Relaxed structures: R-3m BaGeF6(11-20) on C2/c SrSiO3(10-1)

3 cells of BaGeF6(11-20) on 1 of SrSiO3(10-1), with [0001] along [010]; the film is strained by +3.9% and +0.9% in the plane and −1.7% along its normal. The learned potential PET-MAD placed the film on the substrate, for up to three pairs of terminations. DFT then relaxed up to 6 Å on each side of the interface, with the rest of the substrate held and the rest of the film rigid, and the same atoms of each slab alone.

The interface (15 Ba, 90 F, 15 Ge, 72 O, 24 Si and 24 Sr atoms), relaxed in r2SCAN+rVV10:
240
Lattice="7.1194 0 0 0 13.0894 0 0 0 50.4" pbc="T T F"
O 2.652 4.014 6.585
O 0.899 10.55 6.583
Sr 1.597 2.084 7.574
Sr 1.968 8.631 7.574
Si 3.199 4.836 7.8
Si 0.361 11.38 7.799
O 4.858 4.779 8.023
O 5.822 11.328 8.027
O 2.848 6.376 8.133
O 0.72 12.918 8.128
O 6.605 2.725 8.266
O 4.081 9.27 8.26
Si 5.866 3.917 9.008
Si 4.815 10.461 9.007
Sr 5.453 0.608 9.146
Sr 5.224 7.15 9.145
O 2.6 3.989 9.159
O 0.963 10.532 9.156
O 2.925 1.468 9.757
O 0.639 8.012 9.754
O 6.627 5.027 9.876
O 4.05 11.567 9.877
O 4.903 3.101 10.116
O 5.778 9.644 10.114
Si 3.258 2.953 10.27
Si 0.304 9.496 10.268
Sr 1.66 5.887 10.576
Sr 1.899 12.432 10.576
O 6.477 0.153 11.235
O 4.201 6.697 11.235
O 2.894 3.55 11.699
O 0.666 10.095 11.697
Sr 5.401 4.478 12.285
Sr 5.278 11.023 12.285
Si 6.816 0.875 12.61
Si 3.863 7.42 12.61
O 1.352 0.754 12.795
O 2.208 7.298 12.795
O 6.443 2.378 12.989
O 0.46 5.364 12.951
O 4.236 8.922 12.989
O 3.1 11.909 12.951
Sr 1.78 3.199 13.829
Si 1.192 6.471 13.829
O 4.501 6.471 13.829
Sr 1.78 9.743 13.829
Si 2.368 13.016 13.829
O 6.178 13.016 13.829
O 3.1 1.034 14.708
O 4.236 4.02 14.67
O 0.46 7.578 14.708
O 6.443 10.565 14.67
O 2.208 5.644 14.864
O 1.352 12.189 14.864
Si 3.863 5.522 15.049
Si 6.816 12.067 15.049
Sr 5.278 1.92 15.374
Sr 5.401 8.464 15.374
O 0.657 2.791 15.988
O 2.903 9.335 15.988
O 4.216 6.254 16.422
O 6.463 12.799 16.422
Sr 1.841 0.581 17.036
Sr 1.718 7.125 17.036
Si 0.303 3.523 17.362
Si 3.256 10.068 17.362
O 5.767 3.401 17.546
O 4.912 9.946 17.546
O 4.02 1.466 17.702
O 0.676 5.025 17.74
O 6.659 8.011 17.702
O 2.884 11.57 17.74
O 0.942 2.574 18.581
Si 4.751 2.574 18.581
Sr 5.34 5.846 18.581
O 2.618 9.118 18.581
Si 5.928 9.118 18.581
Sr 5.34 12.391 18.581
O 0.676 0.122 19.421
O 2.884 6.667 19.421
O 4.02 3.681 19.459
O 6.659 10.226 19.459
O 5.767 1.747 19.615
O 4.912 8.291 19.615
Si 0.303 1.625 19.8
Si 3.256 8.169 19.8
Sr 1.838 4.575 20.131
Sr 1.719 11.126 20.107
O 6.377 5.49 20.745
O 4.312 12.056 20.762
O 0.651 2.354 21.178
O 2.917 8.909 21.17
Sr 5.232 3.184 21.835
Sr 5.407 9.762 21.816
Si 6.769 6.136 22.148
O 2.238 12.524 22.235
Si 3.887 12.682 22.167
O 1.3 5.998 22.251
O 0.457 10.618 22.369
O 3.088 4.107 22.458
O 6.437 7.63 22.645
O 4.2 1.081 22.688
Sr 1.826 8.483 23.221
Sr 1.696 1.928 23.303
O 6.146 5.119 23.308
Si 2.32 5.208 23.331
O 4.477 11.645 23.325
Si 1.172 11.737 23.261
O 0.397 12.95 23.915
O 3.029 6.421 24.068
O 6.413 2.726 24.348
O 1.33 4.321 24.305
O 2.102 10.851 24.299
O 4.143 9.3 24.372
Si 6.821 4.26 24.596
Si 3.737 10.835 24.61
Sr 5.115 7.066 24.885
Sr 5.582 0.471 24.957
O 6.381 5.066 25.887
O 4.051 11.761 25.856
F 6.596 11.664 26.655
F 3.711 4.347 26.804
F 1.514 0.104 26.914
F 1.453 3.013 26.931
F 6.13 8.549 26.858
F 3.902 7.289 27.077
F 6.251 0.799 27.692
Ge 0.301 12.467 27.989
F 3.665 2.229 28.109
Ge 2.627 3.732 28.063
Ba 6.19 3.839 28.124
F 1.626 5.263 28.083
F 3.976 9.548 28.087
Ge 5.029 8.11 28.236
F 1.374 11.007 28.237
Ba 1.472 8.029 28.324
Ba 3.748 12.409 28.262
F 6.072 6.655 28.408
F 6.241 11.808 29.204
F 3.735 4.485 29.316
F 1.152 0.208 29.355
F 1.585 3.096 29.41
F 6.138 8.962 29.366
F 3.947 7.497 29.544
F 6.075 2.235 30.499
F 1.376 6.61 30.531
F 1.593 9.472 30.542
F 3.756 10.934 30.531
F 3.899 0.811 30.552
F 6.338 5.111 30.556
Ba 1.438 1.59 31.705
F 6.331 7.346 31.718
F 1.587 11.692 31.701
F 6.067 0.093 31.775
Ge 5.003 1.551 31.774
F 3.943 3.007 31.761
F 1.361 4.466 31.828
Ge 0.274 5.896 31.785
Ba 3.841 5.86 31.75
F 3.732 8.818 31.842
Ge 2.656 10.247 31.789
Ba 6.212 10.336 31.75
F 3.91 0.829 33.019
F 6.093 2.29 33.022
F 6.283 5.192 33.019
F 1.346 6.653 33.022
F 1.537 9.555 33.019
F 3.719 11.016 33.022
F 1.344 0.108 34.085
F 1.535 3.011 34.089
F 3.717 4.471 34.085
F 3.908 7.374 34.089
F 6.09 8.834 34.085
F 6.282 11.737 34.089
F 6.311 0.813 35.342
F 3.692 2.303 35.339
Ge 2.63 3.739 35.342
Ba 6.186 3.744 35.339
F 1.565 5.176 35.342
F 6.065 6.666 35.339
Ba 1.44 8.107 35.339
Ge 5.003 8.102 35.342
F 3.938 9.539 35.342
F 1.318 11.029 35.339
Ge 0.256 12.466 35.342
Ba 3.813 12.47 35.339
F 1.346 0.108 36.595
F 1.537 3.01 36.592
F 3.719 4.471 36.595
F 3.91 7.373 36.592
F 6.093 8.834 36.595
F 6.283 11.736 36.592
F 3.908 0.829 37.662
F 6.09 2.289 37.658
F 6.282 5.192 37.662
F 1.344 6.653 37.658
F 1.535 9.555 37.662
F 3.717 11.016 37.658
F 6.083 0.124 38.911
Ge 5.002 1.559 38.898
F 3.923 2.994 38.913
F 1.336 4.487 38.911
Ge 0.256 5.922 38.898
F 6.296 7.357 38.913
F 3.71 8.851 38.911
Ge 2.629 10.285 38.898
F 1.549 11.72 38.913
Ba 1.44 1.565 38.966
Ba 3.813 5.928 38.966
Ba 6.186 10.291 38.966
F 3.928 0.82 40.153
F 6.076 2.299 40.152
F 6.301 5.183 40.153
F 1.33 6.662 40.152
F 1.555 9.546 40.153
F 3.703 11.025 40.152
F 1.345 0.056 41.299
F 1.538 3.074 41.295
F 3.718 4.42 41.299
F 3.911 7.437 41.295
F 6.091 8.783 41.299
F 6.284 11.8 41.295
Ba 6.185 3.745 42.44
Ba 1.439 8.108 42.44
Ba 3.812 12.471 42.44
F 6.375 0.91 42.571
F 3.628 2.215 42.57
Ge 2.627 3.744 42.603
F 1.628 5.274 42.571
F 6.001 6.578 42.57
Ge 5 8.107 42.603
F 4.002 9.637 42.571
F 1.255 10.942 42.57
Ge 0.254 12.47 42.603
F 1.427 0.004 43.787
F 1.45 3.119 43.781
F 3.8 4.367 43.787
F 3.823 7.482 43.781
F 6.173 8.73 43.787
F 6.196 11.845 43.781

The strained slab of R-3m BaGeF6(11-20) alone (15 Ba, 90 F and 15 Ge atoms), relaxed in r2SCAN+rVV10:
120
Lattice="7.1194 0 0 0 13.0894 0 0 0 30.24" pbc="T T F"
F 1.424 0.032 6.674
F 1.446 3.15 6.679
F 3.799 4.394 6.674
F 3.821 7.51 6.679
F 6.171 8.759 6.674
F 6.193 11.873 6.679
F 6.371 0.94 7.888
F 3.621 2.243 7.89
Ge 2.625 3.772 7.857
F 1.629 5.304 7.889
F 5.999 6.608 7.891
Ge 4.997 8.136 7.857
F 3.999 9.665 7.889
F 1.252 10.972 7.891
Ge 0.25 12.5 7.857
Ba 6.183 3.774 8.021
Ba 1.437 8.136 8.021
Ba 3.808 12.499 8.021
F 1.341 0.087 9.161
F 1.534 3.105 9.165
F 3.717 4.447 9.162
F 3.909 7.465 9.165
F 6.088 8.813 9.161
F 6.281 11.83 9.166
F 3.925 0.848 10.308
F 6.073 2.328 10.309
F 6.298 5.212 10.307
F 1.327 6.691 10.309
F 1.552 9.575 10.308
F 3.7 11.054 10.309
F 6.08 0.153 11.549
Ba 1.438 1.595 11.497
F 3.921 3.023 11.547
Ba 3.811 5.957 11.497
F 6.293 7.387 11.547
F 3.707 8.879 11.55
Ba 6.184 10.32 11.497
F 1.547 11.75 11.547
Ge 4.999 1.588 11.563
F 1.334 4.516 11.551
Ge 0.252 5.951 11.563
Ge 2.626 10.314 11.563
F 3.906 0.857 12.799
F 6.088 2.318 12.801
F 6.279 5.221 12.799
F 1.342 6.682 12.801
F 1.533 9.584 12.799
F 3.715 11.045 12.801
F 1.34 0.137 13.864
F 1.531 3.039 13.868
F 3.713 4.5 13.864
F 3.904 7.403 13.868
F 6.086 8.863 13.864
F 6.277 11.766 13.868
F 6.307 0.842 15.121
F 3.688 2.332 15.119
Ge 2.625 3.768 15.121
Ba 6.182 3.773 15.119
F 1.561 5.205 15.121
F 6.061 6.695 15.119
Ba 1.436 8.136 15.119
Ge 4.999 8.131 15.121
F 3.934 9.568 15.121
F 1.314 11.058 15.119
Ge 0.252 12.495 15.121
Ba 3.809 12.499 15.119
F 1.342 0.137 16.375
F 1.533 3.039 16.372
F 3.715 4.5 16.375
F 3.906 7.402 16.372
F 6.088 8.863 16.375
F 6.279 11.765 16.372
F 3.904 0.858 17.441
F 6.086 2.318 17.437
F 6.277 5.221 17.441
F 1.34 6.682 17.437
F 1.531 9.584 17.441
F 3.713 11.045 17.437
F 6.079 0.153 18.69
Ba 1.436 1.594 18.745
Ge 4.998 1.588 18.677
F 3.918 3.023 18.692
F 1.332 4.516 18.69
Ge 0.251 5.951 18.677
Ba 3.809 5.957 18.745
F 6.292 7.386 18.692
F 3.705 8.88 18.69
Ge 2.625 10.314 18.677
Ba 6.182 10.32 18.745
F 1.545 11.749 18.692
F 3.924 0.849 19.932
F 6.072 2.328 19.931
F 6.297 5.212 19.932
F 1.326 6.691 19.931
F 1.551 9.575 19.932
F 3.699 11.054 19.931
F 1.341 0.085 21.079
F 1.534 3.103 21.074
F 3.714 4.448 21.079
F 3.907 7.466 21.074
F 6.087 8.812 21.079
F 6.28 11.829 21.074
Ba 6.181 3.774 22.219
Ba 1.435 8.137 22.219
Ba 3.808 12.5 22.219
F 3.624 2.244 22.349
F 5.997 6.607 22.349
F 1.251 10.97 22.349
F 6.371 0.939 22.35
Ge 2.623 3.773 22.383
F 1.624 5.303 22.35
Ge 4.996 8.136 22.383
F 3.998 9.666 22.35
Ge 0.25 12.499 22.383
F 1.423 0.033 23.566
F 1.446 3.148 23.56
F 3.796 4.396 23.566
F 3.819 7.511 23.56
F 6.169 8.759 23.566
F 6.192 11.874 23.56
